Relaxed structures from a DFT study of an adlayer of atomic C on Ni/Si-terminated NiSi(010) (axes b < a < c)

They can include metastable forms and reference structures, such as a clean host or a free molecule. Learned potentials proposed many of the starting structures, and made any amorphous part.

A slab (14 C, 40 Ni and 40 Si atoms), relaxed in rev-vdW-DF2 with the first 32 atoms held:
94
Lattice="11.2008 0 0 -5.6004 10.3126 0 0 0 22.5" pbc="T T F"
Ni 1.742 0.04 6
Ni 7.342 0.04 6
Si -0.473 0.931 6
Si 5.128 0.931 6
Ni 1.058 2.618 6
Ni 6.659 2.618 6
Si 3.273 3.509 6
Si 8.873 3.509 6
Ni 1.742 5.196 6
Ni 7.343 5.196 6
Si -0.473 6.087 6
Si 5.128 6.087 6
Ni 1.058 7.774 6
Ni 6.659 7.774 6
Si -2.328 8.666 6
Si 3.273 8.666 6
Si 2.328 1.647 7.682
Si 7.928 1.647 7.682
Ni -1.058 2.538 7.682
Ni 4.542 2.538 7.682
Si 0.473 4.225 7.682
Si 6.073 4.225 7.682
Ni -1.742 5.117 7.682
Ni 3.858 5.117 7.682
Si -3.273 6.803 7.682
Si 2.328 6.803 7.682
Ni -1.058 7.695 7.682
Ni 4.542 7.695 7.682
Si 0.473 9.382 7.682
Si 6.073 9.382 7.682
Ni -1.742 10.273 7.682
Ni 3.858 10.273 7.682
Ni 6.656 2.643 9.341
Si -0.44 6.039 9.35
Ni 1.071 7.811 9.326
Si -2.372 8.687 9.303
Ni 1.723 0.065 9.36
Ni 7.325 0.051 9.406
Si -0.467 0.926 9.388
Si 5.106 0.946 9.417
Ni 1.077 2.645 9.366
Si 3.273 3.509 9.352
Si 8.919 3.556 9.396
Ni 1.739 5.211 9.369
Ni 7.34 5.187 9.386
Si 5.109 6.104 9.373
Ni 6.658 7.793 9.361
Si 3.324 8.717 9.399
Ni -1.045 7.684 10.793
Si 8.028 1.647 10.887
Si -3.204 6.761 10.914
Si 2.388 6.877 10.914
Si 2.358 1.692 10.984
Ni -0.994 2.526 10.967
Ni 4.539 2.542 11.018
Si 6.035 4.286 11.02
Ni 3.801 5.066 10.971
Ni 4.586 7.626 11.042
Si 0.438 9.401 11.036
Ni -1.822 10.197 11.016
Si 0.524 4.261 11.115
Ni -1.651 5.097 11.096
Si 6.062 9.35 11.051
Ni 3.915 10.246 11.094
C 7.628 2.308 12.571
C -3.58 7.202 12.665
C 2.022 7.514 12.651
Ni 1.62 0.082 12.768
C 1.99 1.968 12.789
C 6.233 4.798 12.805
Si 9.102 3.333 12.906
Ni 1.583 5.736 12.851
Si -1.928 8.059 12.895
C 0.627 9.72 12.86
Si 3.444 8.532 13.003
C -2.276 9.82 12.993
C -0.501 2.548 13.096
Si 4.608 5.682 13.097
Ni 0.289 7.809 13.135
C 3.332 10.296 13.147
Si 3.542 2.869 13.241
Ni 6.074 2.996 13.217
Ni 1.081 3.523 13.246
C 3.108 4.642 13.217
Si 4.796 0.44 13.347
C -2.195 5.056 13.287
Si -0.547 5.753 13.275
C 4.853 7.457 13.251
Si 10.534 0.798 13.355
Ni 7.317 0.795 13.588
Ni 6.468 8.269 13.638
Ni 7.405 5.811 13.768
C -5.095 9.957 14.134
C 4.872 2.002 14.181

A slab (14 C, 40 Ni and 40 Si atoms), relaxed in rev-vdW-DF2 with the first 32 atoms held:
94
Lattice="11.2008 0 0 -5.6004 10.3126 0 0 0 22.5" pbc="T T F"
Ni 1.742 0.04 6
Ni 7.342 0.04 6
Si -0.473 0.931 6
Si 5.128 0.931 6
Ni 1.058 2.618 6
Ni 6.659 2.618 6
Si 3.273 3.509 6
Si 8.873 3.509 6
Ni 1.742 5.196 6
Ni 7.343 5.196 6
Si -0.473 6.087 6
Si 5.128 6.087 6
Ni 1.058 7.774 6
Ni 6.659 7.774 6
Si -2.328 8.666 6
Si 3.273 8.666 6
Si 2.328 1.647 7.682
Si 7.928 1.647 7.682
Ni -1.058 2.538 7.682
Ni 4.542 2.538 7.682
Si 0.473 4.225 7.682
Si 6.073 4.225 7.682
Ni -1.742 5.117 7.682
Ni 3.858 5.117 7.682
Si -3.273 6.803 7.682
Si 2.328 6.803 7.682
Ni -1.058 7.695 7.682
Ni 4.542 7.695 7.682
Si 0.473 9.382 7.682
Si 6.073 9.382 7.682
Ni -1.742 10.273 7.682
Ni 3.858 10.273 7.682
Ni 1.043 7.806 9.235
Ni 6.647 2.665 9.339
Ni 1.781 5.13 9.313
Ni 1.736 0.013 9.383
Ni 7.266 0.079 9.442
Si -0.453 0.953 9.367
Si 5.081 0.965 9.427
Ni 1.086 2.62 9.36
Si 3.331 3.477 9.394
Si 8.907 3.593 9.413
Ni 7.333 5.237 9.431
Si -0.474 6.082 9.365
Si 5.115 6.105 9.394
Ni 6.686 7.783 9.376
Si -2.241 8.694 9.406
Si 3.262 8.721 9.354
Si 2.403 6.758 10.737
Ni 9.45 0 10.941
Si 7.96 1.683 10.937
Si 2.299 1.612 10.995
Ni -1.063 2.55 10.998
Si 0.471 4.208 10.987
Si -3.121 6.908 11.007
Ni 4.447 7.626 11.039
Si 5.964 9.316 11.012
Ni 4.48 2.496 11.101
Si 6.036 4.249 11.055
Ni 3.844 5.022 11.111
Ni -0.862 7.693 11.053
Ni -1.759 10.221 11.092
Ni -1.612 5.159 11.154
Si 0.513 9.55 11.264
C 1.184 7.752 11.744
Ni 1.034 5.838 12.498
C 7.497 2.365 12.581
C 5.324 5.129 12.685
C -3.638 7.507 12.749
C 8.786 0.04 12.808
C 1.757 1.904 12.769
Ni 7.055 5.732 12.808
Ni -4.091 10.296 12.802
Si 2.407 8.699 12.928
Si 8.988 3.429 12.954
Si 3.178 3.035 13.09
C 3.934 7.686 13.099
Ni 5.823 8.129 13.14
Si -2.031 8.285 13.148
C -2.281 10.058 13.137
C -0.693 2.518 13.24
Ni 0.857 3.533 13.218
Ni 6.208 3.509 13.217
C 2.473 4.718 13.181
C -2.35 5.191 13.189
C 0.672 9.954 13.165
Si 4.796 0.716 13.302
Si 10.41 0.732 13.267
Si 3.828 5.908 13.346
Ni 0.172 7.973 13.486
Ni 7.528 0.975 13.746
C 4.76 2.445 13.672
Si -0.831 6.002 13.71
C 5.845 9.709 13.99

A slab (14 C, 40 Ni and 40 Si atoms), relaxed in rev-vdW-DF2 with the first 32 atoms held:
94
Lattice="11.2008 0 0 -5.6004 10.3126 0 0 0 22.5" pbc="T T F"
Ni 1.742 0.04 6
Ni 7.342 0.04 6
Si -0.473 0.931 6
Si 5.128 0.931 6
Ni 1.058 2.618 6
Ni 6.659 2.618 6
Si 3.273 3.509 6
Si 8.873 3.509 6
Ni 1.742 5.196 6
Ni 7.343 5.196 6
Si -0.473 6.087 6
Si 5.128 6.087 6
Ni 1.058 7.774 6
Ni 6.659 7.774 6
Si -2.328 8.666 6
Si 3.273 8.666 6
Si 2.328 1.647 7.682
Si 7.928 1.647 7.682
Ni -1.058 2.538 7.682
Ni 4.542 2.538 7.682
Si 0.473 4.225 7.682
Si 6.073 4.225 7.682
Ni -1.742 5.117 7.682
Ni 3.858 5.117 7.682
Si -3.273 6.803 7.682
Si 2.328 6.803 7.682
Ni -1.058 7.695 7.682
Ni 4.542 7.695 7.682
Si 0.473 9.382 7.682
Si 6.073 9.382 7.682
Ni -1.742 10.273 7.682
Ni 3.858 10.273 7.682
Ni 1.736 0.039 9.348
Si 5.202 0.943 9.305
Si -0.467 0.957 9.339
Ni 1.063 2.666 9.336
Si 3.238 3.523 9.318
Si -2.386 8.611 9.341
Ni 7.364 0.079 9.388
Ni 6.682 2.657 9.404
Si 8.935 3.578 9.406
Ni 1.709 5.227 9.363
Ni 7.325 5.204 9.38
Si -0.493 6.08 9.393
Si 5.097 6.054 9.381
Ni 6.63 7.747 9.356
Ni 1.058 7.784 9.364
Si 3.288 8.685 9.382
Ni -1.726 10.284 10.815
Si 5.998 9.409 10.938
Si 2.308 1.733 10.985
Si 8.028 1.748 11.001
Ni -0.946 2.536 10.973
Ni 4.49 2.458 10.956
Si 5.968 4.21 10.966
Ni 3.752 5.054 10.965
Si 2.327 6.875 11.003
Ni 4.574 7.619 11.023
Ni -1.122 7.686 10.973
Si 0.444 9.331 10.952
Ni 3.857 10.276 10.992
Ni -1.638 5.083 11.131
Si -3.27 6.728 11.074
Si 0.614 4.207 11.17
Ni 1.774 0.045 12.402
C 8.019 2.481 12.742
C 6.259 4.742 12.711
Ni 6.61 7.869 12.653
C 0.821 9.797 12.717
Si 4.963 0.597 12.846
Ni 1.65 5.495 12.795
C 1.99 7.357 12.838
Si 10.812 0.642 12.881
Si -0.443 6.233 12.923
C -0.153 2.428 13.023
C -0.91 7.998 12.956
Si 3.415 8.5 13.046
Ni 1.603 3.079 13.12
Si -1.647 3.417 13.109
Si 4.663 5.624 13.084
C 4.835 7.413 13.05
C 3.51 10.285 13.15
Si 3.958 2.894 13.23
C 3.224 4.541 13.313
C -1.802 5.158 13.376
Ni 7.667 5.789 13.376
Ni 7.456 0.892 13.471
Si -2.475 8.776 13.508
C 2.658 1.513 13.656
C 3.291 0.293 13.753
C 5.529 2.083 13.781
Ni 6.809 3.354 13.77
Ni 0.748 8.319 13.755
C -3.508 7.412 14.075

A slab (14 C, 40 Ni and 40 Si atoms), relaxed in rev-vdW-DF2 with the first 32 atoms held:
94
Lattice="11.2008 0 0 -5.6004 10.3126 0 0 0 22.5" pbc="T T F"
Ni 1.742 0.04 6
Ni 7.342 0.04 6
Si -0.473 0.931 6
Si 5.128 0.931 6
Ni 1.058 2.618 6
Ni 6.659 2.618 6
Si 3.273 3.509 6
Si 8.873 3.509 6
Ni 1.742 5.196 6
Ni 7.343 5.196 6
Si -0.473 6.087 6
Si 5.128 6.087 6
Ni 1.058 7.774 6
Ni 6.659 7.774 6
Si -2.328 8.666 6
Si 3.273 8.666 6
Si 2.328 1.647 7.682
Si 7.928 1.647 7.682
Ni -1.058 2.538 7.682
Ni 4.542 2.538 7.682
Si 0.473 4.225 7.682
Si 6.073 4.225 7.682
Ni -1.742 5.117 7.682
Ni 3.858 5.117 7.682
Si -3.273 6.803 7.682
Si 2.328 6.803 7.682
Ni -1.058 7.695 7.682
Ni 4.542 7.695 7.682
Si 0.473 9.382 7.682
Si 6.073 9.382 7.682
Ni -1.742 10.273 7.682
Ni 3.858 10.273 7.682
Si 3.252 3.513 9.333
Ni 1.083 7.803 9.328
Si -2.373 8.685 9.3
Ni 1.718 0.062 9.356
Ni 7.348 0.057 9.401
Si -0.48 0.936 9.392
Si 5.133 0.921 9.378
Ni 1.054 2.649 9.361
Ni 6.663 2.634 9.377
Si 8.905 3.548 9.39
Ni 1.73 5.211 9.386
Ni 7.343 5.203 9.388
Si -0.446 6.047 9.351
Si 5.122 6.086 9.383
Ni 6.651 7.803 9.354
Si 3.335 8.712 9.409
Ni -1.041 7.695 10.8
Ni 4.523 2.498 10.947
Si -3.216 6.798 10.919
Si 2.401 6.86 10.93
Si 2.335 1.68 10.957
Si 7.985 1.669 10.968
Ni -1.026 2.544 10.981
Si 6.037 4.243 10.999
Ni 3.816 5.034 10.982
Ni 4.605 7.613 11.045
Si 0.471 9.382 11.009
Ni -1.802 10.208 10.994
Si 0.492 4.282 11.135
Ni -1.693 5.111 11.084
Si 6.069 9.359 11.057
Ni 3.918 10.268 11.095
C 7.647 2.289 12.71
C -3.539 7.306 12.666
C 2.047 7.522 12.671
Ni 1.657 0.096 12.779
C 1.998 1.992 12.763
C 6.194 4.749 12.794
C 0.713 9.757 12.819
Si 9.127 3.37 12.932
Ni 1.52 5.787 12.892
Si -1.911 8.202 12.886
Si 3.508 2.998 13.044
Si 3.489 8.517 13.008
C -2.199 9.967 13.038
Si 4.913 0.581 13.081
C -0.48 2.584 13.113
Si 4.599 5.688 13.108
Ni 0.307 7.88 13.112
C 3.425 10.283 13.128
C 3.052 4.73 13.231
Si -0.611 5.87 13.182
Si 10.601 0.828 13.344
Ni 1.096 3.552 13.252
C -2.222 5.104 13.28
C 4.896 7.447 13.26
Ni 7.431 0.718 13.636
C 5.01 2.24 13.705
Ni 7.346 5.847 13.699
Ni 6.484 8.294 13.672
Ni 6.531 3.235 13.782
C -5.055 9.985 14.16

A slab (16 C, 40 Ni and 40 Si atoms), relaxed in rev-vdW-DF2 with the first 32 atoms held:
96
Lattice="11.2008 0 0 -5.6004 10.3126 0 0 0 22.5" pbc="T T F"
Ni 1.742 0.04 6
Ni 7.342 0.04 6
Si -0.473 0.931 6
Si 5.128 0.931 6
Ni 1.058 2.618 6
Ni 6.659 2.618 6
Si 3.273 3.509 6
Si 8.873 3.509 6
Ni 1.742 5.196 6
Ni 7.343 5.196 6
Si -0.473 6.087 6
Si 5.128 6.087 6
Ni 1.058 7.774 6
Ni 6.659 7.774 6
Si -2.328 8.666 6
Si 3.273 8.666 6
Si 2.328 1.647 7.682
Si 7.928 1.647 7.682
Ni -1.058 2.538 7.682
Ni 4.542 2.538 7.682
Si 0.473 4.225 7.682
Si 6.073 4.225 7.682
Ni -1.742 5.117 7.682
Ni 3.858 5.117 7.682
Si -3.273 6.803 7.682
Si 2.328 6.803 7.682
Ni -1.058 7.695 7.682
Ni 4.542 7.695 7.682
Si 0.473 9.382 7.682
Si 6.073 9.382 7.682
Ni -1.742 10.273 7.682
Ni 3.858 10.273 7.682
Si -0.44 0.96 9.316
Ni 6.653 7.779 9.329
Ni 7.384 0.037 9.354
Ni 1.734 0.054 9.36
Si 5.148 0.946 9.369
Ni 1.066 2.659 9.351
Ni 6.652 2.665 9.361
Si 3.272 3.526 9.359
Si 8.859 3.54 9.356
Ni 1.723 5.225 9.397
Ni 7.309 5.222 9.371
Si -0.471 6.092 9.387
Si 5.09 6.108 9.398
Ni 1.091 7.767 9.425
Si -2.331 8.642 9.365
Si 3.299 8.64 9.38
Si 7.961 1.646 10.913
Ni -1.076 2.507 10.924
Si 0.44 9.391 10.921
Ni -1.765 10.238 10.948
Ni 3.911 10.244 10.947
Si 2.36 1.69 10.962
Ni 4.542 2.505 10.983
Si 0.438 4.173 11.042
Si 6.032 4.25 11.003
Ni -1.721 5.054 11.004
Ni 3.784 5.082 11.024
Si -3.234 6.759 10.951
Ni 4.535 7.633 11.019
Ni -1.059 7.663 11.02
Si 6.078 9.351 10.968
Si 2.331 6.926 11.15
C 5.145 10.079 12.492
Ni 1.338 0.388 12.747
C 7.578 2.089 12.653
C -3.725 7.301 12.65
C 0.651 9.974 12.665
C 1.954 2.125 12.76
C 6.32 4.745 12.795
Ni 1.619 5.167 12.755
C 3.406 4.804 13.011
C -2.175 4.905 12.966
C 1.989 7.122 12.992
Si -2.259 8.362 13.004
C -2.467 10.122 13.038
Si 4.724 0.621 13.088
Si 9.098 3.09 13.147
Si 4.866 5.809 13.143
Ni 6.032 8.446 13.095
Si 3.457 3.05 13.198
Si -0.644 5.841 13.289
C -0.635 7.624 13.252
Ni 0.415 2.932 13.412
Ni 6.508 3.121 13.684
Ni 7.568 5.743 13.667
Si 9.694 0.364 13.85
Ni 7.334 0.615 13.791
C 4.918 2.231 13.812
Ni 0.923 8.543 13.758
Si 3.303 7.936 13.995
C 0.497 4.627 14.063
C 4.964 7.286 14.117
C -1.062 2.085 14.203
C 2.773 9.556 14.513

A slab (16 C, 40 Ni and 40 Si atoms), relaxed in rev-vdW-DF2 with the first 32 atoms held:
96
Lattice="11.2008 0 0 -5.6004 10.3126 0 0 0 22.5" pbc="T T F"
Ni 1.742 0.04 6
Ni 7.342 0.04 6
Si -0.473 0.931 6
Si 5.128 0.931 6
Ni 1.058 2.618 6
Ni 6.659 2.618 6
Si 3.273 3.509 6
Si 8.873 3.509 6
Ni 1.742 5.196 6
Ni 7.343 5.196 6
Si -0.473 6.087 6
Si 5.128 6.087 6
Ni 1.058 7.774 6
Ni 6.659 7.774 6
Si -2.328 8.666 6
Si 3.273 8.666 6
Si 2.328 1.647 7.682
Si 7.928 1.647 7.682
Ni -1.058 2.538 7.682
Ni 4.542 2.538 7.682
Si 0.473 4.225 7.682
Si 6.073 4.225 7.682
Ni -1.742 5.117 7.682
Ni 3.858 5.117 7.682
Si -3.273 6.803 7.682
Si 2.328 6.803 7.682
Ni -1.058 7.695 7.682
Ni 4.542 7.695 7.682
Si 0.473 9.382 7.682
Si 6.073 9.382 7.682
Ni -1.742 10.273 7.682
Ni 3.858 10.273 7.682
Ni 7.355 0.056 9.333
Si 5.151 0.919 9.334
Si -0.479 0.971 9.35
Ni 1.044 2.638 9.339
Ni 6.651 2.632 9.332
Si 3.227 3.515 9.294
Ni 1.737 0.033 9.389
Si 8.898 3.552 9.407
Ni 1.694 5.228 9.379
Ni 7.351 5.245 9.366
Si -0.537 6.116 9.439
Si 5.127 6.129 9.376
Ni 1.059 7.774 9.37
Ni 6.685 7.793 9.419
Si -2.304 8.613 9.427
Si 3.306 8.65 9.399
Si 5.998 4.192 10.85
Si 2.357 1.719 10.933
Ni 4.513 2.474 10.91
Ni 3.778 5.044 10.903
Si 0.454 9.35 10.9
Ni 3.798 10.299 10.911
Si 7.869 1.708 10.998
Si 0.411 4.176 10.989
Si 2.338 6.909 11.005
Si 5.921 9.431 10.955
Ni -1.704 10.246 10.959
Ni -1.097 2.456 11.058
Ni -1.729 5.063 11.13
Ni 4.573 7.599 11.129
Si -3.262 6.773 11.167
Ni -1.075 7.647 11.16
Ni 1.877 0.041 12.455
C 6.448 4.559 12.581
Ni 1.721 5.215 12.599
C 0.87 10.011 12.58
C 1.968 1.899 12.785
C 7.53 2.271 12.761
C 3.423 4.562 12.83
C 2.02 7.114 12.838
Ni 6.654 7.949 12.84
C 5.91 9.671 12.927
Si 5.05 0.784 12.994
Si 4.927 5.481 12.984
C -2.025 10.121 13.025
Ni 0.603 3.115 13.145
Si 9.069 3.227 13.064
C -0.825 2.002 13.194
C -2.02 4.988 13.221
C 4.986 7.228 13.178
C -0.386 7.577 13.231
Si 9.979 0.241 13.322
Si 3.451 2.847 13.28
Si -1.97 8.402 13.412
Si -0.445 5.808 13.475
Ni 7.52 5.785 13.502
Si 3.441 7.996 13.528
Ni 7.578 0.624 13.67
Ni 1.123 8.58 13.686
Ni 6.485 3.277 13.885
C 4.993 2.244 14.011
C 0.864 4.662 14.099
C -3.298 7.401 14.093
C 3.099 9.581 14.245

A slab (40 Ni and 40 Si atoms), relaxed in rev-vdW-DF2 with the first 32 atoms held:
80
Lattice="11.2008 0 0 -5.6004 10.3126 0 0 0 22.5" pbc="T T F"
Ni 1.742 0.04 6
Ni 7.342 0.04 6
Si -0.473 0.931 6
Si 5.128 0.931 6
Ni 1.058 2.618 6
Ni 6.659 2.618 6
Si 3.273 3.509 6
Si 8.873 3.509 6
Ni 1.742 5.196 6
Ni 7.343 5.196 6
Si -0.473 6.087 6
Si 5.128 6.087 6
Ni 1.058 7.774 6
Ni 6.659 7.774 6
Si -2.328 8.666 6
Si 3.273 8.666 6
Si 2.328 1.647 7.682
Si 7.928 1.647 7.682
Ni -1.058 2.538 7.682
Ni 4.542 2.538 7.682
Si 0.473 4.225 7.682
Si 6.073 4.225 7.682
Ni -1.742 5.117 7.682
Ni 3.858 5.117 7.682
Si -3.273 6.803 7.682
Si 2.328 6.803 7.682
Ni -1.058 7.695 7.682
Ni 4.542 7.695 7.682
Si 0.473 9.382 7.682
Si 6.073 9.382 7.682
Ni -1.742 10.273 7.682
Ni 3.858 10.273 7.682
Si 5.139 0.939 9.35
Si -0.462 6.096 9.35
Ni 1.746 0.049 9.357
Ni 7.347 0.049 9.358
Si -0.462 0.94 9.35
Ni 1.058 2.631 9.358
Ni 6.658 2.631 9.357
Si 3.265 3.516 9.351
Si 8.866 3.517 9.351
Ni 1.746 5.205 9.357
Ni 7.347 5.206 9.357
Si 5.139 6.096 9.35
Ni 1.058 7.787 9.357
Ni 6.659 7.787 9.358
Si -2.335 8.673 9.351
Si 3.266 8.673 9.351
Si 2.336 1.643 11.042
Si 7.935 1.643 11.044
Ni -1.076 2.545 11.026
Ni 4.525 2.546 11.025
Si 0.465 4.219 11.041
Si 6.065 4.221 11.04
Ni -1.723 5.126 11.026
Ni 3.877 5.127 11.025
Si -3.265 6.799 11.044
Si 2.336 6.799 11.041
Ni -1.076 7.701 11.026
Ni 4.525 7.702 11.026
Si 0.464 9.376 11.04
Si 6.066 9.377 11.041
Ni -1.724 10.283 11.025
Ni 3.877 10.283 11.026
Ni 1.74 0.073 12.581
Ni 7.337 0.072 12.58
Ni 1.063 2.653 12.581
Ni 6.659 2.654 12.582
Ni 1.741 5.228 12.579
Ni 7.337 5.228 12.582
Ni 1.062 7.809 12.582
Ni 6.66 7.809 12.582
Si -0.392 0.917 12.663
Si 5.207 0.917 12.661
Si 3.195 3.49 12.668
Si 8.792 3.492 12.668
Si -0.391 6.073 12.662
Si 5.206 6.072 12.663
Si -2.409 8.648 12.667
Si 3.192 8.648 12.667
